Relaxed surfaces of Hg2F4SO3 (P21/c)

Miller indices refer to the conventional cell with roughly a = 13.0 Å, b = 5.5 Å, c = 8.0 Å, beta = 90.5°. A slab's termination, or an adsorbate's site, needn't be the most stable one. Unless it was free, the lattice is the bulk crystal's, which may come from another functional.

A (100) slab (16 F, 8 Hg, 12 O and 4 S atoms), relaxed in r2SCAN+rVV10:
40
Lattice="5.4758 0 0 0 8.1912 0 0 0 25.4936" pbc="T T F"
F 0.743 2.637 7.102
F 1.995 6.732 7.102
O 0.055 0.694 8.271
O 2.386 1.408 8.277
O 2.683 4.79 8.271
O 0.352 5.504 8.277
S 1.002 1.794 8.385
S 1.736 5.89 8.385
O 0.688 2.725 9.468
O 2.05 6.821 9.468
Hg 3.909 0.382 9.894
Hg 4.304 4.478 9.894
F 3.452 2.517 10.619
F 4.762 6.613 10.619
F 5.468 0.744 11.659
F 2.746 4.84 11.659
F 2.608 0.288 11.846
F 0.13 4.384 11.846
Hg 1.446 2.49 11.86
Hg 1.292 6.586 11.86
Hg 4.03 0.631 13.634
F 2.868 2.833 13.647
Hg 4.184 4.726 13.634
F 5.346 6.928 13.647
F 0.008 2.376 13.834
F 2.73 6.472 13.834
F 2.024 0.603 14.874
F 0.714 4.699 14.874
Hg 1.566 2.739 15.6
Hg 1.172 6.834 15.6
O 4.788 0.396 16.026
O 3.426 4.491 16.026
S 4.474 1.327 17.109
S 3.74 5.422 17.109
O 3.09 1.712 17.216
O 5.421 2.427 17.223
O 5.124 5.808 17.216
O 2.793 6.522 17.223
F 4.733 0.484 18.392
F 3.481 4.58 18.392
